Relaxed structures: amorphous SiO2/HfO2 with an oxide layer of 75% Ag and 25% Li

Each slab has the added oxide between SiO2 below and HfO2 above. Learned potentials melted, quenched and relaxed it. DFT then relaxed only its middle, for up to 12 steps.

A slab (Ag6Hf24Li2O100Si24), relaxed in r2SCAN:
156
Lattice="10.5 0 0 0 10.5 0 0 0 28" pbc="T T F"
O 2.688 8.373 5.191
O 5.634 8.903 5.23
O 8.114 7.74 5.288
O 8.917 5.226 5.523
O 0.233 7.231 5.512
O 9.83 2.774 5.735
O 7.098 3.295 5.939
O 2.514 5.866 5.86
Si 4.132 8.754 5.892
O 1.936 1.716 6.011
Si 9.237 6.753 5.95
Si 1.753 7.309 6.038
Si 7.04 8.724 6.034
O 4.581 2.198 6.2
Si 8.638 3.799 6.236
O 4.945 4.82 6.181
O 7.721 10.191 6.254
O 3.812 10.216 6.5
O 10.269 0.332 6.607
Si 0.407 1.832 6.562
Si 5.612 3.394 6.604
Si 3.354 1.25 6.712
Si 3.883 5.871 6.756
O 4.424 7.41 6.78
Si 8.854 0.055 7.366
O 9.16 6.843 7.573
O 6.888 8.104 7.556
O 1.863 7.658 7.657
O 8.757 3.938 7.863
O 0.353 2.418 8.101
O 8.46 1.379 8.216
O 5.71 3.415 8.208
O 3.043 1.366 8.28
O 3.432 5.638 8.311
Si 8.254 7.881 8.428
O 9.001 9.326 8.411
Si 9.342 2.672 8.694
Si 2.546 6.866 8.935
Si 5.593 3.095 9.77
Si 2.979 1.458 9.886
O 3.626 7.583 9.978
O 7.894 7.675 9.996
Ag 4.822 9.55 10.138
O 4.407 2.14 10.228
O 1.562 6.527 10.217
O 6.926 2.312 10.256
O 9.673 2.879 10.259
O 1.857 2.523 10.353
O 2.876 0.033 10.573
O 5.426 4.446 10.618
O 6.96 10.168 10.623
Si 0.485 2.522 11.196
Si 7.738 8.771 11.232
Si 2.774 6.942 11.309
Si 6.989 1.14 11.365
O 9.241 9.315 11.619
O 0.365 0.947 11.731
O 3.366 5.518 11.852
O 8.378 1.263 12.148
Si 4.767 4.772 12.052
Si 9.574 0.21 12.363
O 0.652 3.5 12.44
O 5.879 1.344 12.526
O 2.733 7.935 12.545
O 6.933 8.329 12.505
Ag 4.876 8.313 12.694
Ag 2.419 10.209 12.734
O 5.847 5.734 12.767
O 4.508 3.464 13.065
Ag 9.77 4.789 13.162
O 7.01 3.58 13.649
Ag 2.45 2.533 13.679
Si 5.758 2.497 13.679
O 9.698 0.048 13.955
Si 6.833 5.221 13.978
O 8.284 5.871 14.099
O 1.149 1.489 15.125
O 5.639 1.855 15.111
Ag 8.987 2.958 15.055
Si 0.268 0.117 15.163
O 1.012 9.19 15.222
O 5.918 5.466 15.269
Li 4.302 6.558 15.412
Li 8.817 6.952 15.512
O 10.045 0.354 16.621
O 10.266 3.62 16.919
O 10.281 6.904 16.852
O 7.431 0.019 17.04
O 7.536 3.532 16.953
O 2.271 3.614 17.033
O 2.33 6.932 16.951
O 5.026 7.173 16.993
O 7.575 7.153 17
O 4.942 10.408 16.989
Hf 6.093 1.764 17.145
O 5.043 3.596 17.077
Hf 1.109 8.621 17.185
O 2.069 0.035 17.263
Hf 1.052 1.899 17.299
Hf 6.212 5.269 17.306
Hf 0.972 5.267 17.429
Hf 6.194 8.835 17.489
Hf 8.845 0.118 18.463
Hf 8.847 3.53 18.511
Hf 3.665 3.557 18.546
Hf 8.912 7.067 18.511
O 10.023 8.873 18.458
Hf 3.611 0.03 18.55
Hf 3.663 7.06 18.57
O 4.75 1.757 18.694
O 10.047 1.797 18.698
O 10.038 5.299 18.828
O 4.784 5.352 18.791
O 7.495 1.823 18.932
O 7.528 5.31 18.936
O 4.807 8.797 18.941
O 2.266 1.886 18.992
O 2.25 5.325 19.009
O 2.264 8.677 18.953
O 7.545 8.81 19.022
O 3.415 0.055 20.661
O 8.664 0.057 20.66
O 3.41 3.565 20.658
O 8.661 3.557 20.66
O 3.416 7.057 20.658
O 8.665 7.06 20.657
O 0.891 7.06 20.849
O 0.888 0.059 20.855
O 6.139 0.057 20.852
O 0.885 3.558 20.855
O 6.135 3.558 20.854
O 6.14 7.06 20.857
Hf 2.001 1.809 21.144
Hf 7.253 1.809 21.144
Hf 2.004 5.309 21.142
Hf 7.252 5.309 21.143
Hf 2.008 8.809 21.144
Hf 7.257 8.809 21.145
Hf 4.672 0.057 22.242
Hf 9.919 0.056 22.243
Hf 4.665 3.559 22.241
Hf 9.915 3.557 22.244
Hf 4.669 7.058 22.244
Hf 9.922 7.058 22.239
O 3.375 1.814 22.613
O 8.624 1.809 22.617
O 3.372 5.311 22.618
O 8.625 5.311 22.614
O 3.38 8.808 22.618
O 8.631 8.81 22.617
O 0.565 1.807 22.671
O 5.815 1.807 22.667
O 0.566 5.309 22.665
O 5.814 5.307 22.668
O 0.572 8.807 22.667
O 5.821 8.81 22.669

A slab (Ag6Hf24Li2O100Si24), relaxed in r2SCAN:
156
Lattice="10.5 0 0 0 10.5 0 0 0 28" pbc="T T F"
O 8.064 9.692 5.007
O 6.904 7.275 5.248
O 8.141 2.042 5.448
O 1.685 6.778 5.518
O 9.667 7.594 5.523
O 1.143 9.414 5.512
O 4.306 6.373 5.645
Si 8.178 8.204 5.712
O 1.596 1.596 5.826
O 2.412 4.269 5.886
Si 8.206 0.493 6.002
Si 0.683 7.931 6.046
O 10.346 3.455 6.201
Si 2.838 5.842 6.172
Si 5.647 7.048 6.301
Si 0.858 0.258 6.394
O 9.749 0.4 6.516
Si 1.409 3.101 6.459
Si 8.802 3.103 6.525
O 8.108 4.556 6.7
O 5.395 8.51 7.03
O 6.993 0.261 7.097
O 7.948 8.412 7.333
O 6.148 6.028 7.449
O 0.767 7.976 7.676
O 2.857 6.079 7.766
Si 6.639 9.309 7.765
O 8.52 2.298 7.922
O 1.36 10.481 7.917
O 1.627 2.932 8.046
Si 7.375 5.182 8.017
Si 0.899 9.18 8.767
Ag 4.054 8.654 8.918
O 6.852 3.969 8.951
O 8.412 6 8.97
Si 7.687 2.569 9.304
Si 3.042 5.636 9.331
O 6.392 9.461 9.341
O 6.381 1.572 9.431
O 3.392 4.044 9.501
Si 2.13 2.961 9.56
O 10.079 9.383 9.665
O 2.077 8.823 9.849
O 2.515 1.464 9.951
O 4.267 6.485 10.012
O 1.711 5.926 10.188
Si 6.069 0.279 10.319
O 4.497 0.094 10.619
O 8.583 2.604 10.55
O 1.018 3.48 10.603
Li 5.626 4.316 10.555
Si 8.552 6.075 10.616
O 8.619 7.661 11.021
O 9.9 5.416 11.223
Si 9.667 8.866 11.178
Si 3.288 0.972 11.29
Si 0.949 4.968 11.323
O 7.274 5.36 11.264
Si 2.034 8.755 11.512
O 6.779 0.3 11.714
Si 4.34 6.701 11.704
O 0.539 8.331 11.888
Li 9.562 2.519 11.969
O 3.079 7.682 12.048
O 2.389 10.272 12.011
O 9.194 10.11 12.052
O 3.626 2.207 12.204
O 5.674 7.376 12.229
O 4.407 5.178 12.267
Si 7.944 0.319 12.846
O 1.613 4.873 12.761
Hf 6.504 5.504 13.149
O 8.417 1.778 13.326
O 6.064 3.692 13.691
Hf 3.41 3.559 13.854
O 7.375 9.882 14.013
Ag 5.365 8.844 14.151
Ag 3.234 0.16 14.258
O 8.158 5.175 14.271
O 1.764 2.693 14.528
Ag 0.458 5.088 14.755
O 5.982 6.527 14.828
O 4.301 2.071 14.884
Hf 7.715 3.11 14.861
O 3.799 5.056 15.204
O 9.616 2.968 15.591
O 6.766 1.462 15.654
O 3.81 7.708 15.733
Hf 0.636 1.568 15.836
Si 4.644 6.306 15.779
O 1.698 10.309 15.82
O 9.562 0.319 15.967
O 8.166 8.045 15.969
Hf 7.862 9.993 16.027
Si 5.183 1.568 16.136
Hf 7.785 6.138 16.181
O 4.713 0.071 16.574
O 7.49 4.078 16.677
O 9.726 5.541 16.651
Hf 2.409 8.737 16.801
O 5.509 6.22 17.164
O 5.112 2.632 17.331
O 1.213 7.315 17.301
O 0.679 2.402 17.604
Hf 9.494 3.612 17.651
O 6.923 10.057 17.805
O 8.046 6.475 18.302
O 3.169 9.424 18.395
Hf 10.252 6.613 18.455
Hf 5.056 9.984 18.606
O 8.205 2.515 18.664
Hf 6.302 2.855 18.925
Ag 8.536 9.492 19.025
Hf 6.241 6.448 19.052
Ag 2.327 2.511 19.175
O 10.263 4.744 19.211
O 5.358 8.153 19.439
O 5.182 1.25 19.518
O 5.518 4.636 19.46
O 10.147 8.216 19.515
O 1.262 2.939 21.133
O 6.517 2.935 21.141
O 1.266 6.434 21.133
O 6.517 6.429 21.137
O 1.262 9.932 21.132
O 6.511 9.938 21.139
O 3.987 2.935 21.326
O 9.238 2.939 21.337
O 3.99 6.435 21.334
O 9.238 6.438 21.329
O 3.986 9.937 21.334
O 9.231 9.935 21.324
Hf 5.102 1.187 21.624
Hf 10.347 1.185 21.613
Hf 5.104 4.684 21.62
Hf 10.352 4.689 21.618
Hf 5.1 8.186 21.621
Hf 10.351 8.188 21.614
Hf 2.514 2.934 22.717
Hf 7.765 2.936 22.727
Hf 2.514 6.434 22.72
Hf 7.767 6.435 22.722
Hf 2.511 9.935 22.719
Hf 7.765 9.934 22.721
O 1.215 1.185 23.085
O 3.656 1.189 23.145
O 6.468 1.189 23.1
O 8.91 1.181 23.141
O 1.216 4.69 23.095
O 3.658 4.681 23.14
O 6.468 4.685 23.099
O 8.912 4.69 23.145
O 1.218 8.187 23.089
O 3.659 8.184 23.145
O 6.471 8.184 23.091
O 8.913 8.188 23.142

A slab (Ag6Hf24Li2O100Si24), relaxed in r2SCAN:
156
Lattice="10.5 0 0 0 10.5 0 0 0 28" pbc="T T F"
O 3.106 8.949 5.148
O 0.48 10.253 5.177
O 5.95 8.423 5.299
O 4.925 0.256 5.629
O 8.492 9.428 5.736
Si 4.584 9.181 5.826
O 8.967 1.576 5.877
Si 1.683 9.349 5.871
O 7.892 6.78 5.974
Si 9.61 0.079 6.055
Si 7.364 8.308 6.143
O 0.907 7.991 6.264
O 6.48 2.259 6.392
O 8.209 4.13 6.567
O 10.202 5.732 6.687
Si 5.309 1.259 6.833
Si 8.014 2.541 6.799
Si 8.597 5.654 6.918
O 3.987 2.076 7.201
O 2.145 10.183 7.183
Si 0.682 6.831 7.343
O 4.511 8.769 7.42
O 10.131 0.107 7.613
O 2.105 6.207 7.714
O 7.072 8.589 7.727
O 5.833 0.377 8.095
Si 1.116 0.447 8.176
O 1.533 2.036 8.161
O 8.243 2.182 8.371
Si 3.064 2.583 8.399
Si 5.747 9.278 8.365
O 3.358 4.165 8.467
O 8.265 6.064 8.468
O 0.012 7.313 8.747
Si 2.675 5.5 9.034
Li 3.006 8.521 9.079
O 1.411 10.049 9.523
O 1.341 4.832 9.588
Si 9.326 6.61 9.629
Si 8.179 2.762 9.903
O 3.267 6.696 9.914
O 5.361 8.938 9.871
O 3.339 2.129 9.95
O 9.723 3.227 10.071
O 7.186 4.035 10.172
O 8.538 7.74 10.465
Si 0.342 4.209 10.644
O 9.919 5.601 10.798
O 10.079 0.756 10.879
O 5.324 5.806 10.905
O 7.786 1.632 10.998
Si 0.875 10.356 11.057
Si 2.635 2.193 11.444
Si 6.522 4.854 11.427
O 1.396 3.287 11.533
Si 3.917 6.432 11.46
Si 5.32 9 11.528
O 2.033 0.718 11.72
O 4.135 7.978 11.949
Si 7.953 7.468 11.955
O 0.556 9.076 11.977
O 4.971 10.474 11.972
Si 8.98 1.185 12.051
O 7.585 5.903 12.118
O 6.694 8.44 12.14
O 3.002 5.595 12.383
O 3.751 2.235 12.609
O 6.004 3.915 12.568
O 8.839 10.273 12.869
O 9.363 2.299 13.09
O 9.098 7.769 13.076
Si 4.437 0.824 13.286
Si 9.984 9.178 13.253
Ag 9.287 4.466 13.664
Ag 1.769 4.747 13.9
O 5.748 1.387 14.039
O 3.409 0.039 14.192
Ag 2.555 8.44 14.321
Hf 5.753 3.298 14.398
O 0.24 9.288 14.63
Ag 2.056 1.871 14.97
Li 9.575 2 15.028
Ag 9.06 6.845 15.025
O 0.429 3.652 15.172
O 7.426 3.843 15.231
O 4.059 3.693 15.297
Ag 7.188 9.332 16.3
O 9.557 0.706 16.541
O 5.119 7.868 16.555
O 5.363 0.14 16.737
O 2.06 8.293 16.651
O 9.175 8.415 16.737
O 2.16 0.324 16.789
O 2.125 5.631 16.786
O 9.116 5.707 16.796
Hf 0.328 9.553 16.899
Hf 0.383 4.492 17.026
O 5.637 5.111 17.09
Hf 3.842 9.313 17.082
Hf 3.695 4.293 17.209
Hf 7.555 4.318 17.231
O 7.072 2.47 17.738
O 1.794 3.213 17.657
O 9.416 3.318 17.804
O 4.143 2.578 18.151
Hf 8.981 1.424 18.292
Hf 5.553 6.872 18.291
Hf 5.661 1.195 18.351
Hf 2.276 1.457 18.41
Hf 2.039 6.986 18.383
Hf 9.023 7.132 18.412
O 7.222 7.934 18.492
O 0.364 8.222 18.554
O 3.8 8.059 18.674
O 0.364 0.482 18.768
O 0.386 5.624 18.818
O 3.837 0.139 18.859
O 7.426 0.252 18.899
O 3.768 5.526 18.853
O 7.487 5.472 18.882
O 2.112 1.454 20.508
O 5.613 1.454 20.511
O 9.113 1.455 20.511
O 2.114 6.706 20.517
O 5.613 6.702 20.514
O 9.117 6.706 20.514
O 2.117 4.178 20.706
O 5.616 4.175 20.708
O 9.117 4.178 20.711
O 2.116 9.427 20.709
O 5.617 9.425 20.706
O 9.115 9.427 20.708
Hf 0.365 0.041 20.992
Hf 3.867 0.039 20.991
Hf 7.367 0.041 20.994
Hf 0.366 5.293 20.998
Hf 3.867 5.292 20.996
Hf 7.366 5.29 20.996
Hf 2.116 2.703 22.093
Hf 5.615 2.703 22.097
Hf 9.116 2.703 22.097
Hf 2.115 7.956 22.101
Hf 5.615 7.954 22.098
Hf 9.115 7.955 22.098
O 0.365 1.408 22.464
O 3.865 1.408 22.462
O 7.366 1.407 22.468
O 0.368 3.849 22.521
O 3.865 3.849 22.521
O 7.364 3.849 22.523
O 0.365 6.66 22.472
O 3.867 6.658 22.47
O 7.366 6.659 22.467
O 0.365 9.102 22.521
O 3.867 9.1 22.522
O 7.364 9.1 22.522

A slab (Ag6Hf24Li2O100Si24), relaxed in r2SCAN:
156
Lattice="10.5 0 0 0 10.5 0 0 0 29" pbc="T T F"
O 5.563 3.87 5.468
O 8.309 4.967 5.482
O 2.836 3.386 5.702
O 0.028 6.51 5.742
O 0.514 9.245 5.857
O 0.252 3.848 5.965
O 1.137 1.319 6.16
Si 7.028 4.199 6.17
Si 9.777 5.136 6.204
Si 4.324 3.213 6.344
O 6.629 0.207 6.362
O 9.182 0.542 6.381
O 7.637 2.713 6.378
Si 1.472 2.885 6.439
O 4.456 1.588 6.473
O 4.326 9.26 6.521
Si 0.607 7.782 6.572
Si 0.201 0.11 6.693
Si 5.103 0.162 6.914
Si 7.81 1.194 6.878
O 2.194 7.564 6.89
O 6.644 5.121 7.465
Si 3.623 8.075 7.46
O 4.559 6.758 7.674
O 4.365 4.037 7.767
O 9.522 5.233 7.791
O 10.154 7.907 7.895
O 1.792 2.909 8.03
Si 5.218 5.362 8.233
O 0.399 10.289 8.314
O 5.194 0.178 8.522
O 7.838 1.337 8.48
O 3.38 8.829 8.886
Si 10.381 8.952 9.127
Si 6.636 0.501 9.361
O 10.108 3.335 9.385
Si 9.474 4.824 9.35
Si 1.113 2.78 9.502
O 5.429 5.314 9.806
O 7.986 4.651 9.948
O 8.966 9.153 9.907
O 6.371 9.459 9.896
Si 4.641 9.233 10.051
O 0.905 8.283 10.182
O 1.114 1.313 10.274
O 10.322 5.857 10.252
O 6.469 1.56 10.534
Si 6.675 5.016 10.803
O 1.77 3.482 10.875
O 4.078 10.436 11.014
O 4.872 7.98 11.124
Si 0.41 7.064 11.182
Si 8.8 9.016 11.544
O 6.942 6.367 11.612
Si 1.45 2.069 11.705
O 6.256 3.821 11.813
Si 6.517 2.237 11.992
O 9.655 7.727 12.011
O 9.424 10.413 12.043
Si 6.162 7.692 12.115
O 1.555 6.633 12.185
O 7.312 8.868 12.166
Si 4.016 0.583 12.523
O 2.71 1.557 12.534
O 0.145 2.119 12.678
O 7.966 2.053 12.666
O 5.324 1.535 12.843
Ag 2.659 8.338 12.897
Si 9.319 1.206 12.993
Li 1.615 5.501 13.598
O 5.739 7.478 13.647
O 3.859 9.981 13.68
O 9.224 0.692 14.501
Ag 4.107 6.744 14.65
Ag 6.674 8.696 15.046
O 2.251 6.043 15.206
Ag 4.403 10.146 15.803
Ag 5.4 2.297 15.962
O 3.374 2.677 16.336
Hf 8.721 0.968 16.374
O 10.307 2.22 16.638
O 7.432 9.747 16.623
O 7.379 2.366 16.742
Ag 1.972 1.003 16.767
Si 1.86 6.155 16.75
O 0.476 5.416 17.12
O 1.798 7.703 17.342
O 2.955 5.484 17.766
Hf 10.359 3.668 17.983
O 5.018 9.914 17.987
O 9.423 10.427 17.98
Hf 3.557 3.472 18.118
O 8.602 4.85 18.143
O 5.199 7.384 18.062
O 5.438 4.387 18.215
O 8.812 7.77 18.236
Hf 6.894 8.525 18.264
O 1.851 9.947 18.331
Hf 3.447 8.573 18.527
Hf 0.149 8.787 18.522
Hf 7.213 3.427 18.6
O 1.651 3.534 18.781
O 9.134 2.442 19.105
O 3.838 1.844 19.243
O 6.817 1.719 19.588
Hf 5.218 5.935 19.649
Hf 5.168 0.551 19.701
Hf 1.796 5.58 19.74
Hf 8.865 6.168 19.68
O 0.326 7.125 19.669
Hf 8.707 0.64 19.764
O 6.976 7.041 19.791
O 3.348 7.071 19.834
Li 2.171 0.615 19.902
O 7.073 9.753 19.917
O 10.413 4.699 20.135
O 3.601 4.569 20.186
O 7.021 4.578 20.238
O 3.676 9.71 20.205
O 10.296 9.822 20.208
O 1.759 0.493 21.82
O 5.264 0.49 21.819
O 8.762 0.494 21.82
O 1.768 5.743 21.833
O 5.267 5.742 21.833
O 8.77 5.747 21.839
O 1.763 3.216 22.024
O 5.266 3.215 22.021
O 8.765 3.22 22.028
O 1.768 8.463 22.017
O 5.266 8.461 22.017
O 8.767 8.466 22.025
Hf 0.016 4.334 22.321
Hf 3.515 4.331 22.313
Hf 7.015 4.333 22.318
Hf 0.017 9.581 22.301
Hf 3.517 9.579 22.299
Hf 7.015 9.579 22.303
Hf 1.762 1.741 23.408
Hf 5.264 1.741 23.406
Hf 8.763 1.741 23.409
Hf 1.769 6.997 23.415
Hf 5.266 6.995 23.416
Hf 8.769 6.998 23.421
O 0.011 0.446 23.776
O 3.514 0.448 23.771
O 7.012 0.447 23.776
O 0.013 2.888 23.842
O 3.513 2.889 23.837
O 7.012 2.888 23.84
O 0.024 5.7 23.796
O 3.519 5.7 23.788
O 7.017 5.7 23.793
O 0.02 8.144 23.835
O 3.517 8.145 23.836
O 7.015 8.143 23.837

A slab (Ag6Hf24Li2O100Si24), relaxed in r2SCAN:
156
Lattice="10.5 0 0 0 10.5 0 0 0 28" pbc="T T F"
O 8.124 0.929 5.134
O 9.106 3.44 5.335
O 7.974 6.078 5.278
O 5.513 0.102 5.448
O 0.269 1.223 5.406
O 7.489 8.835 5.351
Si 9.298 1.867 5.772
Si 7.098 10.354 5.796
O 2.879 0.58 5.947
O 4.642 2.486 6.039
Si 7.268 7.373 6.032
Si 8.251 4.642 6.057
O 5.643 7.14 6.072
O 1.047 9.253 6.211
Si 1.318 0.357 6.327
Si 4.408 0.924 6.331
O 6.774 4.021 6.257
O 4.247 4.987 6.294
O 2.831 7.26 6.391
Si 5.257 3.793 6.726
Si 4.265 6.544 6.714
Si 1.547 7.996 7.117
O 7.22 0.104 7.408
O 9.171 1.807 7.393
O 9.016 5.047 7.446
O 0.276 7.023 7.4
O 8.074 7.434 7.465
O 4.71 0.629 7.921
O 1.049 0.831 7.864
Si 9.333 6.546 8.02
O 5.75 8.758 8.225
O 5.366 3.629 8.338
O 4.401 6.579 8.336
Si 10.263 1.562 8.545
O 2.059 8.61 8.525
Si 6.03 10.327 8.462
O 2.837 3.448 8.898
O 0.253 2.863 9.326
Si 4.999 7.796 9.257
O 9.533 0.438 9.511
Si 4.374 3.302 9.599
O 9.304 6.724 9.636
Si 1.53 3.73 9.859
O 0.929 5.275 9.851
O 6.783 10.429 9.889
Si 2.464 7.96 9.993
O 3.907 8.784 10.081
O 4.673 1.929 10.273
Si 8.235 0.37 10.479
O 5.771 6.979 10.456
Si 0.111 6.442 10.601
O 3.117 6.577 10.632
O 4.67 4.521 10.711
O 1.003 7.815 10.711
O 8.088 1.9 10.964
Si 4.554 6.026 11.202
Li 7.627 7.091 11.347
O 1.878 3.384 11.383
Ag 3.615 0.652 11.566
O 8.479 9.874 11.762
O 9.926 6.144 12.023
Ag 1.054 1.661 12.171
Si 7.908 2.499 12.428
O 8.847 3.799 12.508
O 6.382 2.884 12.677
O 4.73 6.399 12.759
O 0.222 0.069 13.086
Si 9.122 5.262 13.157
Si 9.162 10.333 13.215
O 7.686 6.039 13.323
Ag 1.766 4.308 13.416
O 8.388 1.339 13.507
O 4.129 1.747 13.609
Ag 3.595 8.162 13.604
Si 5.353 2.756 13.916
O 4.964 4.257 14.399
O 10.035 5.016 14.44
Hf 6.004 6.022 14.474
O 8.751 9.398 14.454
O 2.505 9.6 14.673
Ag 10.259 2.29 14.82
Hf 2.91 1.087 15.116
O 1.923 2.903 15.116
O 6.127 2.218 15.224
O 5.528 7.748 15.23
Li 7.668 1.232 15.395
Ag 10.485 6.617 15.62
O 6.678 5.301 16.272
O 1.431 0.609 16.452
Hf 8.926 9.318 16.498
O 9.342 0.818 16.611
O 3.789 2.255 16.634
O 0.239 8.391 16.637
O 4.05 10.223 16.59
O 7.013 10.273 16.63
O 3.863 4.755 16.718
Hf 2.104 9.105 16.652
Hf 5.593 3.502 16.78
Hf 5.595 8.792 16.997
O 7.726 2.91 17.075
O 0.058 3.294 17.122
Hf 2.154 3.551 17.12
O 7.729 7.794 17.136
O 3.328 7.644 17.167
Si 9.098 3.401 17.818
Hf 0.332 0.981 18.205
Hf 7.464 1.008 18.249
Hf 3.861 6.05 18.243
Hf 7.205 6.135 18.153
Hf 3.907 0.925 18.272
O 5.649 2.056 18.268
O 5.56 7.304 18.364
O 2.106 2.127 18.528
O 8.844 4.843 18.507
O 5.638 4.77 18.617
O 2.184 4.931 18.624
O 2.063 9.991 18.593
O 9.105 10.017 18.63
O 5.55 10.053 18.716
O 9.175 2.174 18.902
O 0.345 0.72 20.33
O 3.845 0.727 20.326
O 7.345 0.727 20.328
O 0.349 5.97 20.333
O 3.846 5.978 20.331
O 7.345 5.979 20.334
O 0.347 3.444 20.524
O 3.846 3.452 20.527
O 7.349 3.453 20.521
O 0.346 8.694 20.515
O 3.847 8.7 20.529
O 7.345 8.701 20.527
Hf 2.096 4.565 20.816
Hf 5.598 4.569 20.812
Hf 9.1 4.567 20.815
Hf 2.095 9.814 20.808
Hf 5.595 9.817 20.814
Hf 9.097 9.816 20.809
Hf 0.345 1.976 21.915
Hf 3.845 1.979 21.912
Hf 7.346 1.983 21.911
Hf 0.346 7.231 21.913
Hf 3.845 7.229 21.917
Hf 7.346 7.232 21.918
O 2.095 0.684 22.28
O 5.593 0.689 22.283
O 9.095 0.686 22.282
O 2.094 3.126 22.344
O 5.598 3.129 22.336
O 9.096 3.128 22.341
O 2.099 5.936 22.288
O 5.594 5.938 22.286
O 9.096 5.938 22.286
O 2.091 8.379 22.339
O 5.596 8.38 22.345
O 9.1 8.381 22.338

A slab (Ag6Hf24Li2O100Si24), relaxed in r2SCAN:
156
Lattice="10.5 0 0 0 10.5 0 0 0 28" pbc="T T F"
O 4.651 5.591 5.143
O 7.371 4.934 5.171
O 1.428 1.684 5.418
O 9.384 2.866 5.412
O 2.756 3.813 5.379
O 6.246 7.569 5.357
O 9.777 0.232 5.682
Si 6.162 5.963 5.66
O 4.251 1.66 5.845
Si 10.389 1.69 5.986
O 6.855 2.518 6.022
Si 8.045 3.649 5.999
Si 3.29 5.213 5.961
O 2.093 6.323 5.974
O 6.211 10.37 5.983
Si 2.782 2.344 6.067
O 8.3 8.687 6.131
O 0.492 8.458 6.321
Si 6.706 8.83 6.303
Si 5.757 1.38 6.458
Si 9.676 9.382 6.566
Si 1.117 7.121 7.012
O 6.214 5.723 7.265
O 8.59 4.231 7.439
O 3.717 4.89 7.492
O 10.267 6.33 7.498
O 10.495 1.789 7.618
O 2.528 2.356 7.685
O 6.161 8.542 7.8
O 5.701 1.542 8.071
O 9.468 9.701 8.137
O 0.676 4.146 8.303
Si 9.78 4.975 8.264
Si 5.046 5.304 8.297
O 2.06 7.514 8.283
Si 1.121 2.605 8.459
Si 5.259 8.252 9.125
O 5.502 3.99 9.165
O 4.887 6.641 9.21
O 3.842 9.078 9.232
Si 5.597 2.37 9.487
Si 2.342 8.433 9.618
O 9.137 5.377 9.671
O 1.054 9.471 9.74
Si 9.938 9.769 9.683
Ag 2.299 5.444 9.915
O 1.463 2.162 9.957
O 9.488 0.685 10.327
O 4.182 2.021 10.27
O 6.224 8.693 10.342
O 6.781 1.892 10.498
O 9.016 8.652 10.463
O 8.893 3.034 10.816
O 2.511 7.452 10.839
Si 2.717 2.011 10.986
Si 9.313 4.539 11.05
Si 8.334 1.475 11.242
Si 7.586 8.896 11.218
O 0.429 4.667 11.267
O 2.603 0.59 11.754
O 7.541 10.426 11.775
O 2.588 3.313 11.968
Ag 5.276 0.443 12.189
O 8.497 5.29 12.22
O 7.471 7.759 12.357
Si 1.378 4.284 12.549
Li 2.62 7.379 12.64
O 8.832 1.721 12.882
O 1.48 8.856 13.04
Si 1.949 10.356 13.122
O 1.876 5.662 13.165
Si 7.896 6.445 13.193
Li 0.216 7.552 13.228
O 0.386 3.43 13.497
O 0.734 0.828 13.577
Si 10.163 2.006 13.795
O 6.558 5.777 13.889
Ag 6.452 3.629 14.044
O 3.258 10.486 14.103
O 9.083 6.917 14.222
O 5.897 1.59 14.285
Ag 7.574 0.523 15.167
O 3.673 7.393 15.235
Hf 4.298 1.104 15.29
O 3.162 2.679 15.301
Ag 1.944 5.825 15.323
O 6.723 8.159 15.259
O 9.784 2.128 15.368
Hf 5.593 6.639 15.589
Hf 8.484 7.646 16.091
O 8.706 9.642 16.385
O 7.306 5.995 16.565
O 4.483 10.088 16.694
O 4.483 4.92 16.763
Hf 3.223 8.444 16.847
O 1.555 9.54 16.821
O 1.196 4.396 16.888
Ag 6.514 3.043 16.968
Hf 3.019 3.414 17.106
Hf 10.122 2.837 17.177
O 8.435 3.805 17.317
O 10.04 6.54 17.339
O 4.606 2.072 17.526
O 5.058 7.485 17.511
O 1.66 2.003 17.786
O 9.697 1.113 18.059
O 2.628 7.032 18.203
O 8.047 7.811 18.177
Hf 8.404 9.802 18.323
Hf 1.093 0.144 18.369
Hf 8.246 5.621 18.372
Hf 1.042 5.781 18.407
Hf 4.746 0.376 18.546
Hf 4.58 5.88 18.546
O 2.966 4.542 18.966
O 6.389 4.94 18.999
O 3.041 9.915 18.985
O 6.469 10.055 18.961
O 10.023 4.542 19.056
O 10.172 9.372 19.103
O 1.231 0.545 20.667
O 4.725 0.543 20.661
O 8.234 0.546 20.659
O 1.231 5.793 20.663
O 4.729 5.794 20.663
O 8.232 5.797 20.661
O 1.229 3.271 20.857
O 4.726 3.273 20.852
O 8.228 3.275 20.853
O 1.232 8.52 20.855
O 4.727 8.522 20.859
O 8.231 8.526 20.855
Hf 2.978 4.392 21.148
Hf 6.478 4.391 21.146
Hf 9.978 4.391 21.146
Hf 6.479 9.64 21.146
Hf 9.982 9.642 21.148
Hf 2.979 9.641 21.152
Hf 1.229 1.807 22.248
Hf 4.727 1.806 22.242
Hf 8.229 1.805 22.241
Hf 1.229 7.056 22.246
Hf 4.729 7.055 22.247
Hf 8.23 7.058 22.243
O 2.98 0.518 22.621
O 6.48 0.516 22.612
O 9.979 0.517 22.618
O 2.978 5.766 22.618
O 6.48 5.767 22.615
O 9.979 5.768 22.615
O 2.979 2.959 22.674
O 6.476 2.956 22.668
O 9.976 2.958 22.672
O 2.978 8.208 22.679
O 6.479 8.207 22.672
O 9.98 8.21 22.672
